Relaxed surfaces of Ag2BeSiO4 (Pca21)

Miller indices refer to the conventional cell with roughly a = 10.2 Å, b = 5.0 Å, c = 14.4 Å. A slab's termination, or an adsorbate's site, needn't be the most stable one. Unless it was free, the lattice is the bulk crystal's, which may come from another functional.

A (100) slab (16 Ag, 8 Be, 32 O and 8 Si atoms), relaxed in r2SCAN with the first 22 atoms held:
64
Lattice="4.9116 0 0 0 14.4079 0 0 0 26.458" pbc="T T F"
Ag 2.421 11.415 5.799
O 4.651 11.222 6.142
O 1.321 13.298 6.495
Ag 3.961 9.421 7.076
Si 0.087 12.47 7.16
Be 2.379 14.165 7.233
O 3.751 13.481 7.433
O 2.035 1.052 7.969
O 3.009 7.948 8.413
O 0.568 11.901 8.617
Si 2.323 1.875 9.316
Ag 0.092 7.225 9.326
Ag 4.86 0.003 9.385
O 1.467 3.286 9.438
Ag 2.405 5.646 9.379
O 3.898 2.273 9.489
O 1.036 9.38 9.55
O 3.505 10.382 9.523
Si 2.618 9.023 9.61
Ag 2.517 12.556 9.585
Be 4.866 3.431 9.702
Be 0.16 10.758 9.676
O 4.339 4.744 10.387
O 1.875 0.903 10.571
O 3.001 8.293 11.029
O 0.464 11.387 11.213
O 3.68 13.459 11.45
O 1.202 6.352 11.466
Si 4.86 5.372 11.831
Be 2.455 0.071 11.862
Ag 2.51 3.469 11.888
Ag 0.13 1.638 11.956
Ag 0.103 8.919 11.984
Be 2.439 7.247 12.117
Ag 2.581 10.761 12.058
Si 4.908 12.64 12.153
O 1.225 13.635 12.549
O 3.65 6.202 12.552
O 0.359 4.084 12.752
O 2.984 1.251 12.859
O 1.884 8.163 13.367
O 4.371 11.97 13.57
Be 0.164 3.528 14.306
Ag 2.588 5.229 14.346
Be 4.895 10.67 14.251
Si 2.67 1.719 14.4
O 3.925 9.511 14.444
O 1.093 2.157 14.507
Ag 4.893 7.252 14.546
O 1.496 10.526 14.543
Si 2.355 9.107 14.64
O 3.583 3.027 14.704
Ag 2.373 12.735 14.716
Ag 0.131 14.324 14.795
O 0.612 4.714 15.296
O 2.925 0.447 15.403
O 2.086 8.282 15.985
O 3.841 6.339 16.48
Ag 0.241 2.19 16.671
Be 2.452 6.981 16.703
Si 0.149 5.308 16.766
O 1.427 6.066 17.404
Ag 2.448 3.931 17.694
O 4.663 4.045 17.744
